Relaxed structures: Amm2 BaTiO3(100) on Pm-3m BaSnO3(110)

3 cells of BaTiO3(100) on 2 of BaSnO3(110), with [011] along [001]; the film is strained by +2.7% and −3.1% in the plane and +0.6% along its normal. The learned potential PET-MAD placed the film on the substrate, for up to three pairs of terminations. DFT then relaxed up to 6 Å on each side of the interface, with the rest of the substrate held and the rest of the film rigid, and the same atoms of each slab alone.

The interface (29 Ba, 87 O, 14 Sn and 15 Ti atoms), relaxed in r2SCAN+rVV10:
145
Lattice="4.1233 0 0 0 11.6624 0 0 0 53.76" pbc="T T F"
O 2.063 4.471 7.008
O 2.063 10.302 7.008
Ba 0.001 5.684 8.016
Ba 0.001 11.515 8.016
O 0.001 2.621 8.16
O 0.001 8.452 8.16
Sn 2.063 2.974 8.257
Sn 2.063 8.805 8.257
O 2.062 1.304 9.456
O 2.062 7.136 9.456
O 2.058 4.23 9.828
O 2.058 10.061 9.828
O 4.123 0.017 11.087
Ba 4.121 2.889 11.138
Sn 2.061 5.826 11.091
O 4.123 5.848 11.087
Ba 4.121 8.72 11.138
Sn 2.061 11.657 11.091
O 2.062 1.458 12.56
O 2.062 4.373 12.56
O 2.062 7.289 12.56
O 2.062 10.205 12.56
Ba 0 0 14.018
O 0 2.916 14.018
Sn 2.062 2.916 14.018
Ba 0 5.831 14.018
O 0 8.747 14.018
Sn 2.062 8.747 14.018
O 2.062 1.458 15.476
O 2.062 4.373 15.476
O 2.062 7.289 15.476
O 2.062 10.205 15.476
O 0 0 16.933
Sn 2.062 0 16.933
Ba 0 2.916 16.933
O 0 5.831 16.933
Sn 2.062 5.831 16.933
Ba 0 8.747 16.933
O 2.062 1.458 18.391
O 2.062 4.373 18.391
O 2.062 7.289 18.391
O 2.062 10.205 18.391
Ba 0 0 19.849
O 0 2.916 19.849
Sn 2.062 2.916 19.849
Ba 0 5.831 19.849
O 0 8.747 19.849
Sn 2.062 8.747 19.849
O 2.062 1.458 21.307
O 2.062 4.373 21.307
O 2.062 7.289 21.307
O 2.062 10.205 21.307
Ba 0.001 2.964 22.64
O 0 5.898 22.692
Sn 2.061 11.629 22.735
O 4.123 11.66 22.745
Sn 2.062 5.878 22.841
Ba 0 8.708 22.773
O 2.065 4.274 24.026
O 2.063 10.075 24.073
O 2.061 1.224 24.329
O 2.062 7.167 24.534
Sn 2.063 2.873 25.382
O 0.003 2.725 25.457
Sn 2.061 8.873 25.664
Ba 4.11 0.023 25.812
O 4.122 8.69 25.807
Ba 4.111 5.528 26.722
O 2.056 10.558 26.827
O 2.079 3.93 26.977
O 2.082 1.425 28.573
Ti 1.873 11.016 28.716
O 0.098 11.133 28.74
Ti 1.886 3.281 28.796
O 0.101 3.44 28.847
O 2.146 5.486 28.775
O 0.08 7.249 28.865
O 2.105 9.133 28.959
Ti 1.886 7.276 29.135
Ba 4.02 1.382 30.688
O 2.056 3.349 30.786
Ba 4.023 5.247 30.824
Ba 4.027 9.248 30.814
O 2.033 11.155 30.79
O 2.037 7.22 30.935
O 2.084 1.416 32.805
O 0.066 3.335 32.807
Ti 1.886 3.332 32.808
O 2.065 5.292 32.836
O 2.065 9.192 32.825
O 0.061 11.144 32.806
Ti 1.885 11.142 32.787
O 0.051 7.242 32.857
Ti 1.869 7.239 32.903
Ba 4.023 1.397 34.818
O 2.034 3.369 34.819
Ba 4.023 5.284 34.818
O 2.034 7.257 34.819
Ba 4.023 9.171 34.818
O 2.034 11.144 34.819
O 2.061 1.438 36.815
Ti 1.887 3.313 36.814
O 0.044 3.36 36.816
O 2.061 5.326 36.815
O 0.044 7.248 36.816
Ti 1.887 7.2 36.814
O 2.061 9.213 36.815
O 0.044 11.135 36.816
Ti 1.887 11.088 36.814
Ba 4.023 1.397 38.812
O 2.034 3.369 38.813
Ba 4.023 5.284 38.812
O 2.034 7.257 38.813
Ba 4.023 9.171 38.812
O 2.034 11.144 38.813
O 2.061 1.438 40.809
Ti 1.887 3.313 40.808
O 0.044 3.36 40.809
O 2.061 5.326 40.809
O 0.044 7.248 40.809
Ti 1.887 7.2 40.808
O 2.061 9.213 40.809
O 0.044 11.135 40.809
Ti 1.887 11.088 40.808
Ba 4.018 1.405 42.778
O 2.033 3.364 42.786
Ba 4.018 5.293 42.778
O 2.033 7.251 42.786
Ba 4.018 9.18 42.778
O 2.033 11.139 42.786
O 2.054 1.416 44.805
O 0.025 3.359 44.836
Ti 1.896 3.358 44.835
O 2.054 5.303 44.805
O 0.025 7.246 44.836
Ti 1.896 7.245 44.835
O 2.054 9.191 44.805
O 0.025 11.134 44.836
Ti 1.896 11.133 44.835
Ba 4.004 1.414 46.696
O 2.045 3.359 46.733
Ba 4.004 5.301 46.696
O 2.045 7.247 46.733
Ba 4.004 9.189 46.696
O 2.045 11.134 46.733

The strained slab of Amm2 BaTiO3(100) alone (15 Ba, 45 O and 15 Ti atoms), relaxed in r2SCAN+rVV10:
75
Lattice="4.1233 0 0 0 11.6624 0 0 0 32" pbc="T T F"
O 2.133 1.487 7.042
O 2.133 5.374 7.042
O 2.133 9.262 7.042
O 0.141 3.431 7.113
O 0.141 7.319 7.113
O 0.141 11.206 7.112
Ti 1.904 3.434 7.194
Ti 1.904 7.321 7.194
Ti 1.904 11.209 7.194
Ba 4.045 1.487 8.989
Ba 4.045 5.375 8.989
Ba 4.045 9.262 8.989
O 2.061 3.433 9.071
O 2.061 7.321 9.071
O 2.061 11.209 9.071
O 2.089 1.493 11.068
O 0.078 3.43 11.072
Ti 1.893 3.42 11.085
O 2.089 5.38 11.068
O 0.078 7.318 11.072
Ti 1.893 7.308 11.085
O 2.089 9.268 11.068
O 0.078 11.205 11.072
Ti 1.893 11.195 11.085
Ba 4.037 1.472 13.056
O 2.047 3.445 13.057
Ba 4.037 5.359 13.056
O 2.047 7.332 13.057
Ba 4.037 9.247 13.056
O 2.047 11.22 13.057
O 2.075 1.514 15.053
O 0.058 3.436 15.053
Ti 1.901 3.388 15.052
O 2.075 5.401 15.053
O 0.058 7.323 15.053
Ti 1.901 7.275 15.052
O 2.075 9.289 15.053
O 0.058 11.211 15.053
Ti 1.901 11.163 15.052
Ba 4.037 1.472 17.05
O 2.047 3.445 17.051
Ba 4.037 5.359 17.05
O 2.047 7.332 17.051
Ba 4.037 9.247 17.05
O 2.047 11.22 17.051
O 2.075 1.514 19.047
O 0.058 3.436 19.047
Ti 1.901 3.388 19.046
O 2.075 5.401 19.047
O 0.058 7.323 19.047
Ti 1.901 7.275 19.046
O 2.075 9.289 19.047
O 0.058 11.211 19.047
Ti 1.901 11.163 19.046
Ba 4.032 1.48 21.016
O 2.047 3.439 21.024
Ba 4.032 5.368 21.016
O 2.047 7.327 21.024
Ba 4.032 9.255 21.016
O 2.047 11.214 21.024
O 2.068 1.491 23.043
O 2.068 5.379 23.043
O 2.068 9.266 23.043
O 0.039 3.434 23.074
Ti 1.91 3.433 23.073
O 0.039 7.322 23.074
Ti 1.91 7.32 23.073
O 0.039 11.209 23.074
Ti 1.91 11.208 23.073
Ba 4.018 1.489 24.934
Ba 4.018 5.377 24.934
Ba 4.018 9.264 24.934
O 2.059 3.435 24.971
O 2.059 7.322 24.971
O 2.059 11.21 24.971

The interface (29 Ba, 87 O, 14 Sn and 15 Ti atoms), relaxed in r2SCAN+rVV10:
145
Lattice="4.1233 0 0 0 11.6624 0 0 0 53.76" pbc="T T F"
O 2.063 4.471 6.68
O 2.063 10.302 6.68
Ba 0.001 5.684 7.688
Ba 0.001 11.515 7.688
O 0.001 2.621 7.832
O 0.001 8.452 7.832
Sn 2.063 2.974 7.929
Sn 2.063 8.805 7.929
O 2.062 1.304 9.127
O 2.062 7.136 9.127
O 2.058 4.23 9.5
O 2.058 10.061 9.5
O 4.123 0.017 10.759
Ba 4.121 2.889 10.81
Sn 2.061 5.826 10.763
O 4.123 5.848 10.759
Ba 4.121 8.72 10.81
Sn 2.061 11.657 10.763
O 2.062 1.458 12.232
O 2.062 4.373 12.232
O 2.062 7.289 12.232
O 2.062 10.205 12.232
Ba 0 0 13.69
O 0 2.916 13.69
Sn 2.062 2.916 13.69
Ba 0 5.831 13.69
O 0 8.747 13.69
Sn 2.062 8.747 13.69
O 2.062 1.458 15.147
O 2.062 4.373 15.147
O 2.062 7.289 15.147
O 2.062 10.205 15.147
O 0 0 16.605
Sn 2.062 0 16.605
Ba 0 2.916 16.605
O 0 5.831 16.605
Sn 2.062 5.831 16.605
Ba 0 8.747 16.605
O 2.062 1.458 18.063
O 2.062 4.373 18.063
O 2.062 7.289 18.063
O 2.062 10.205 18.063
Ba 0 0 19.521
O 0 2.916 19.521
Sn 2.062 2.916 19.521
Ba 0 5.831 19.521
O 0 8.747 19.521
Sn 2.062 8.747 19.521
O 2.062 1.458 20.979
O 2.062 4.373 20.979
O 2.062 7.289 20.979
O 2.062 10.205 20.979
Ba 0 2.906 22.386
O 0 5.853 22.447
Ba 0.001 8.705 22.421
Sn 2.062 11.651 22.438
O 0 0.007 22.459
Sn 2.062 5.836 22.461
O 2.062 4.248 23.722
O 2.062 10.079 23.744
O 2.063 1.312 24.051
O 2.063 7.163 24.087
Sn 2.063 2.966 25.245
O 0.001 2.678 25.336
Sn 2.063 8.831 25.322
O 0.002 8.489 25.454
Ba 0.001 11.577 25.463
Ba 0.002 5.718 25.617
O 2.063 4.419 26.551
O 2.064 10.364 26.559
O 0.051 1.647 29.094
Ba 2.029 3.677 29.108
O 0.045 5.705 29.08
Ba 2.034 11.357 29.146
Ba 2.028 7.615 29.178
O 0.046 9.471 29.216
O 2.176 1.713 31.029
Ti 4.03 1.707 30.98
O 0.067 3.672 31.011
O 2.168 5.624 31.012
Ti 4.034 5.616 30.985
O 0.076 7.545 31.111
O 2.16 9.482 31.092
Ti 4.043 9.494 31.071
O 0.07 11.438 31.105
O 0.05 1.742 33.091
Ba 2.04 3.653 33.055
O 0.046 5.599 33.084
Ba 2.042 7.528 33.089
O 0.058 9.502 33.118
Ba 2.042 11.446 33.083
O 2.187 1.722 35.059
Ti 4.029 1.675 35.058
O 0.08 3.688 35.059
O 2.187 5.61 35.059
Ti 4.029 5.562 35.058
O 0.08 7.575 35.059
Ti 4.029 9.449 35.058
O 2.187 9.497 35.059
O 0.08 11.463 35.059
O 0.052 1.731 37.057
Ba 2.042 3.646 37.056
O 0.052 5.619 37.057
Ba 2.042 7.533 37.056
O 0.052 9.506 37.057
Ba 2.042 11.421 37.056
O 2.187 1.722 39.053
Ti 4.029 1.675 39.051
O 0.08 3.688 39.053
O 2.187 5.61 39.053
Ti 4.029 5.562 39.051
O 0.08 7.575 39.053
Ti 4.029 9.449 39.051
O 2.187 9.497 39.053
O 0.08 11.463 39.053
Ba 2.042 3.646 41.05
Ba 2.042 7.533 41.05
Ba 2.042 11.421 41.05
O 0.052 1.731 41.051
O 0.052 5.619 41.051
O 0.052 9.506 41.051
O 2.214 1.718 43.035
Ti 4.021 1.708 43.02
O 0.101 3.667 43.04
O 2.214 5.606 43.035
Ti 4.021 5.595 43.02
O 0.101 7.554 43.04
O 2.214 9.493 43.035
Ti 4.021 9.483 43.02
O 0.101 11.442 43.04
O 0.065 1.722 45.033
O 0.065 5.609 45.033
O 0.065 9.496 45.033
Ba 2.047 3.66 45.114
Ba 2.047 7.547 45.114
Ba 2.047 11.434 45.114
Ti 4.029 1.705 46.916
Ti 4.029 5.593 46.916
Ti 4.029 9.48 46.916
O 2.269 1.723 47
O 2.269 5.611 47
O 2.269 9.498 47
O 0.137 3.675 47.081
O 0.137 7.562 47.081
O 0.137 11.45 47.081

The strained slab of Amm2 BaTiO3(100) alone (15 Ba, 45 O and 15 Ti atoms), relaxed in r2SCAN+rVV10:
75
Lattice="4.1233 0 0 0 11.6624 0 0 0 32" pbc="T T F"
O 0.063 1.727 7.023
O 0.063 5.614 7.023
O 0.063 9.502 7.023
Ba 2.029 3.667 7.063
Ba 2.029 7.554 7.063
Ba 2.029 11.442 7.063
O 2.17 1.723 8.927
Ti 4.043 1.721 8.923
O 2.17 5.611 8.927
Ti 4.043 5.609 8.923
O 2.17 9.498 8.927
Ti 4.043 9.496 8.923
O 0.077 3.67 8.953
O 0.077 7.557 8.953
O 0.077 11.444 8.953
O 0.054 1.732 10.967
Ba 2.042 3.659 10.983
O 0.054 5.619 10.967
Ba 2.042 7.546 10.983
O 0.054 9.507 10.967
Ba 2.042 11.434 10.983
Ti 4.033 1.679 12.95
Ti 4.033 5.567 12.95
Ti 4.033 9.454 12.95
O 2.19 1.727 12.951
O 0.083 3.693 12.951
O 2.19 5.614 12.951
O 0.083 7.58 12.951
O 2.19 9.502 12.951
O 0.083 11.467 12.951
O 0.056 1.736 14.949
Ba 2.045 3.651 14.948
O 0.056 5.624 14.949
Ba 2.045 7.538 14.948
O 0.056 9.511 14.949
Ba 2.045 11.426 14.948
O 2.19 1.727 16.945
Ti 4.033 1.679 16.944
O 0.083 3.693 16.945
O 2.19 5.614 16.945
Ti 4.033 5.567 16.944
O 0.083 7.58 16.945
O 2.19 9.502 16.945
Ti 4.033 9.454 16.944
O 0.083 11.467 16.945
O 0.056 1.736 18.943
Ba 2.045 3.651 18.942
O 0.056 5.624 18.943
Ba 2.045 7.538 18.942
O 0.056 9.511 18.943
Ba 2.045 11.426 18.942
O 2.218 1.723 20.927
Ti 4.024 1.713 20.912
O 0.105 3.671 20.932
O 2.218 5.61 20.927
Ti 4.024 5.6 20.912
O 0.105 7.559 20.932
O 2.218 9.498 20.927
Ti 4.024 9.487 20.912
O 0.105 11.446 20.932
O 0.068 1.726 22.926
O 0.068 5.614 22.926
O 0.068 9.501 22.926
Ba 2.051 3.664 23.006
Ba 2.051 7.552 23.006
Ba 2.051 11.439 23.006
Ti 4.032 1.71 24.808
Ti 4.032 5.597 24.808
Ti 4.032 9.485 24.808
O 2.272 1.728 24.892
O 2.272 5.615 24.892
O 2.272 9.503 24.892
O 0.141 3.68 24.973
O 0.141 7.567 24.973
O 0.141 11.454 24.973
